Relaxed structures from a DFT study of gaseous SbClBr2; name: dibromochloroantimony

They can include metastable forms and fragments. An ion may have rearranged or come apart. Learned potentials proposed many of the starting structures.

The neutral form of SbClBr2 (2 Br, 1 Cl and 1 Sb atoms, singlet), relaxed in ωB97X-D3(BJ):
4
pbc="F F F"
Sb -0.73 -0.071 -0.53
Cl 1.202 -1.178 -1.187
Br 0.312 2.121 -0.087
Br -0.783 -0.871 1.804

The cation of SbClBr2 (2 Br, 1 Cl and 1 Sb atoms, charge +1, doublet), relaxed in ωB97X-D3(BJ):
4
pbc="F F F"
Sb -0.768 -0.212 -0.773
Cl 1.167 -1.278 -1.254
Br 0.241 1.877 0.267
Br -0.639 -0.387 1.76

The anion of SbClBr2 (2 Br, 1 Cl and 1 Sb atoms, charge -1, doublet), relaxed in ωB97X-D3(BJ):
4
pbc="F F F"
Sb -0.254 0.334 0.397
Cl 0.791 -1.035 -1.223
Br 0.501 2.577 -0.969
Br -1.038 -1.876 1.796
